Relaxed surfaces of TaSc7Ti2N10 (P2/m)

Miller indices refer to the conventional cell with roughly a = 7.0 Å, b = 4.4 Å, c = 7.0 Å, beta = 90.1°. A slab's termination, or an adsorbate's site, needn't be the most stable one. Unless it was free, the lattice is the bulk crystal's, which may come from another functional.

A (010) slab (30 N, 21 Sc, 3 Ta and 6 Ti atoms), relaxed in r2SCAN with the first 20 atoms held:
60
Lattice="6.989 0 0 -0.0169 6.9883 0 0 0 25.9591" pbc="T T F"
Ta 0 0 11.874
N 2.03 0.688 11.874
Sc 4.184 1.407 11.874
N 6.299 2.052 11.874
Sc 1.373 2.833 11.874
N 3.486 3.494 11.874
Sc 5.599 4.155 11.874
N 0.673 4.936 11.874
Sc 2.788 5.581 11.874
N 4.942 6.301 11.874
N 0 0 14.085
Sc 2.085 0.711 14.085
N 4.25 1.407 14.085
Ti 6.286 2.102 14.085
N 1.319 2.833 14.085
Sc 3.486 3.494 14.085
N 5.653 4.155 14.085
Ti 0.687 4.886 14.085
N 2.723 5.581 14.085
Sc 4.887 6.277 14.085
N 1.995 0.669 7.428
N 3.486 3.494 7.413
N 4.978 6.319 7.428
Sc 4.198 1.405 7.473
N 6.302 2.036 7.484
Sc 1.38 2.812 7.488
Sc 5.593 4.177 7.488
N 0.67 4.952 7.484
Sc 2.774 5.583 7.473
Ta 0 0 7.699
N 4.24 1.406 9.623
N 1.331 2.829 9.63
N 5.641 4.159 9.63
N 2.732 5.582 9.623
N 0 0 9.709
Sc 2.11 0.719 9.682
Ti 6.288 2.098 9.666
Sc 3.486 3.494 9.656
Ti 0.684 4.89 9.666
Sc 4.862 6.269 9.682
Ta 0 0 16.296
N 2.037 0.686 16.34
Sc 4.171 1.402 16.298
N 6.292 2.065 16.287
Sc 1.394 2.819 16.272
N 3.486 3.494 16.341
Sc 5.578 4.169 16.272
N 0.68 4.923 16.287
Sc 2.801 5.587 16.298
N 4.935 6.302 16.34
Ti 6.288 2.133 18.303
Ti 0.685 4.855 18.303
N 0 0 18.441
Sc 2.061 0.684 18.509
N 4.275 1.422 18.533
N 1.293 2.84 18.5
Sc 3.486 3.494 18.502
N 5.679 4.148 18.5
N 2.697 5.566 18.533
Sc 4.911 6.304 18.509

A (301) slab (50 N, 35 Sc, 5 Ta and 10 Ti atoms), relaxed in r2SCAN:
100
Lattice="4.4236 0 0 0 22.0849 0 0 0 23.8638" pbc="T T F"
N 0 2.206 7.465
Sc 2.212 2.183 7.532
Sc 0 4.45 7.499
N 2.212 4.541 7.503
N 2.212 8.747 7.506
Sc 0 8.783 7.519
Sc 2.212 11.049 7.544
N 0 11.153 7.474
N 2.212 13.256 7.545
N 0 15.346 7.49
Sc 0 17.726 7.53
N 2.212 17.764 7.495
N 0 19.884 7.55
N 0 6.637 7.583
Sc 2.212 15.458 7.564
Sc 0 22.049 7.582
N 2.212 21.999 7.606
Ti 2.212 6.623 7.744
Ta 0 13.256 7.715
Ti 2.212 19.883 7.721
N 0 0 9.748
Sc 0 2.207 9.696
N 2.212 2.157 9.669
Sc 2.212 4.401 9.732
N 0 4.47 9.676
N 2.212 6.622 9.735
N 0 8.784 9.686
Sc 0 11.004 9.75
N 2.212 11.089 9.676
N 0 13.25 9.693
N 2.212 15.41 9.725
Sc 2.212 17.639 9.74
N 0 17.661 9.688
Sc 0 19.876 9.74
N 2.212 19.912 9.674
Ti 2.212 0.014 9.769
Ta 0 6.627 9.759
Sc 2.212 8.84 9.759
Ti 2.212 13.268 9.755
Sc 0 15.483 9.784
Ta 0 0 11.932
N 2.212 0 11.932
N 0 2.156 11.911
Sc 2.212 2.206 11.934
Sc 0 4.409 11.935
N 2.212 4.46 11.923
N 0 6.62 11.91
Ti 2.212 6.634 11.895
N 0 11.042 11.932
Sc 2.212 11.042 11.932
Sc 0 13.26 11.891
N 2.212 13.294 11.903
N 2.212 17.625 11.941
Sc 0 17.676 11.929
Sc 2.212 19.879 11.93
Sc 0 8.825 11.973
N 2.212 8.791 11.961
N 0 15.464 11.954
Ti 2.212 15.451 11.969
N 0 19.929 11.953
N 0 0 14.116
Sc 0 2.209 14.124
Sc 2.212 4.446 14.124
Sc 0 6.601 14.08
N 2.212 6.675 14.139
Ti 2.212 8.817 14.109
Sc 0 11.081 14.114
Sc 2.212 13.245 14.105
Ta 0 15.458 14.105
N 2.212 15.463 14.129
Sc 2.212 17.684 14.131
Ti 2.212 22.071 14.095
N 2.212 2.173 14.19
N 0 4.424 14.176
N 0 8.835 14.171
N 2.212 10.996 14.187
N 0 13.301 14.178
N 0 17.615 14.188
Sc 0 19.878 14.168
N 2.212 19.928 14.194
Ti 2.212 2.202 16.143
Ta 0 8.829 16.148
Ti 2.212 15.462 16.12
Sc 0 0.036 16.282
N 2.212 0.086 16.257
N 0 2.201 16.314
Sc 0 4.359 16.334
Sc 2.212 6.627 16.299
N 2.212 8.829 16.319
Sc 2.212 11.036 16.32
Sc 0 13.302 16.345
N 0 15.448 16.281
Sc 2.212 19.902 16.332
N 2.212 4.321 16.369
N 0 6.739 16.374
N 0 10.932 16.389
N 2.212 13.338 16.358
N 2.212 17.544 16.361
Sc 0 17.634 16.365
N 0 19.879 16.399

A (10-3) slab (50 N, 35 Sc, 5 Ta and 10 Ti atoms), relaxed in r2SCAN:
100
Lattice="4.4236 0 0 0 22.1151 0 0 0 23.8641" pbc="T T F"
N 2.212 4.233 7.527
Sc 0 4.358 7.549
N 0 6.58 7.492
Sc 0 8.835 7.539
N 2.212 8.824 7.5
N 0 11.072 7.481
Sc 2.212 11.053 7.547
Sc 0 13.261 7.526
N 0 15.526 7.543
Sc 2.212 15.517 7.541
Sc 0 17.784 7.529
N 0 19.997 7.517
N 2.212 0.003 7.554
N 0 2.103 7.559
Sc 2.212 6.626 7.55
N 2.212 13.307 7.569
N 2.212 17.814 7.553
Ti 2.212 2.193 7.742
Ti 2.212 19.943 7.717
Ta 0 22.109 7.72
N 2.212 2.205 9.69
N 0 4.417 9.715
Sc 0 6.626 9.73
N 2.212 6.638 9.739
Sc 2.212 8.855 9.731
Sc 0 11.092 9.71
N 2.212 11.116 9.72
N 0 13.32 9.662
Ti 2.212 13.271 9.702
Ta 0 15.498 9.695
N 2.212 15.494 9.656
N 0 17.663 9.667
Ti 2.212 17.68 9.72
N 2.212 19.869 9.675
N 0 22.11 9.697
Sc 0 2.256 9.821
Sc 2.212 4.454 9.78
N 0 8.856 9.753
Sc 0 19.845 9.765
Sc 2.212 22.104 9.807
N 2.212 13.216 11.847
N 0 15.469 11.841
N 2.212 17.685 11.842
N 0 6.692 11.948
Ta 0 8.855 11.932
N 2.212 8.855 11.932
N 0 11.018 11.916
Ti 2.212 11.06 11.903
Sc 0 13.228 11.884
Sc 2.212 15.465 11.86
Sc 0 17.703 11.895
N 0 19.912 11.932
Sc 2.212 19.912 11.932
Sc 0 0.007 11.969
N 2.212 0.025 12.023
N 0 2.24 12.023
Sc 2.212 2.245 12.004
Sc 0 4.481 11.98
N 2.212 4.494 12.017
Ti 2.212 6.65 11.961
Sc 0 15.454 14.043
Ti 2.212 0.03 14.144
N 2.212 6.594 14.145
N 0 8.853 14.111
Sc 2.212 8.854 14.133
Sc 0 11.084 14.134
N 2.212 11.071 14.125
N 0 13.293 14.149
Sc 2.212 13.256 14.084
Sc 2.212 17.721 14.057
Sc 0 19.98 14.099
N 0 0.047 14.197
Ta 0 2.212 14.169
N 2.212 2.215 14.208
N 0 4.39 14.202
Ti 2.212 4.438 14.163
Sc 0 6.618 14.154
N 2.212 15.505 14.174
N 0 17.715 14.167
N 2.212 19.956 14.189
Ti 2.212 15.516 16.122
Ta 0 17.716 16.144
Ti 2.212 19.882 16.147
N 0 2.184 16.321
Sc 2.212 2.193 16.323
Sc 0 4.449 16.338
N 2.212 4.403 16.296
Sc 2.212 6.657 16.317
Sc 0 8.875 16.325
Sc 2.212 11.084 16.314
Sc 0 13.352 16.315
N 2.212 13.476 16.337
N 0 15.606 16.305
N 2.212 17.706 16.31
N 0 19.827 16.348
Sc 0 22.041 16.335
N 2.212 22.011 16.311
N 0 6.637 16.383
N 2.212 8.886 16.364
N 0 11.13 16.372

A (201) slab (40 N, 28 Sc, 4 Ta and 8 Ti atoms), relaxed in r2SCAN with the first 28 atoms held:
80
Lattice="4.4236 0 0 0 15.6124 0 0 0 27.0961" pbc="T T F"
N 2.212 1.82 11.52
Sc 0 1.878 11.491
Ti 2.212 15.301 11.81
N 0 15.311 11.861
Sc 0 13.117 12.085
N 2.212 13.165 12.061
N 0 10.931 12.44
Sc 2.212 10.931 12.44
Sc 0 8.746 12.795
N 2.212 8.697 12.819
N 0 6.552 13.019
Ti 2.212 6.562 13.07
Sc 0 4.371 13.389
N 2.212 4.43 13.36
N 0 2.123 13.71
Sc 2.212 2.183 13.707
Ta 0 0 14.004
N 2.212 0 14.004
Sc 2.212 13.43 14.302
N 0 13.489 14.298
Sc 0 11.241 14.619
N 2.212 11.183 14.648
Ti 2.212 9.051 14.938
N 0 9.061 14.989
Sc 0 6.867 15.213
N 2.212 6.915 15.189
N 0 4.681 15.568
Sc 2.212 4.681 15.568
N 0 14.346 7.383
Sc 2.212 14.418 7.465
N 2.212 12.406 7.8
N 0 10.308 8.015
Ta 0 12.421 7.975
Sc 2.212 10.243 8.112
N 2.212 8 8.397
Sc 0 8.058 8.395
N 0 5.953 8.767
Ti 2.212 5.973 8.924
Sc 0 3.804 9.002
N 2.212 3.871 8.988
N 0 1.634 9.314
Sc 2.212 1.652 9.367
N 2.212 14.975 9.543
Sc 0 15.087 9.551
N 0 12.784 9.924
Ti 2.212 12.791 9.966
N 2.212 10.629 10.225
Sc 0 10.56 10.305
N 0 8.369 10.557
Sc 2.212 8.434 10.605
N 2.212 6.249 10.91
Ta 0 6.253 10.916
N 0 4.116 11.158
Sc 2.212 4.062 11.226
N 2.212 2.448 15.933
Sc 0 2.481 15.868
N 0 0.3 16.157
Ti 2.212 0.28 16.158
Sc 0 13.743 16.519
N 2.212 13.8 16.522
N 0 11.522 16.846
Sc 2.212 11.583 16.791
Ta 0 9.377 17.083
N 2.212 9.357 17.099
Sc 2.212 7.1 17.566
N 0 7.204 17.573
Sc 0 4.875 17.729
N 2.212 4.826 17.774
Ti 2.212 2.748 17.869
N 0 2.771 18.032
Sc 0 0.636 18.305
N 2.212 0.688 18.282
N 0 14.081 18.727
Sc 2.212 14.086 18.664
N 2.212 11.825 19.017
Sc 0 11.898 19.001
Ti 2.212 9.731 19.068
N 0 9.747 19.236
Sc 0 7.793 19.665
N 2.212 7.857 19.652
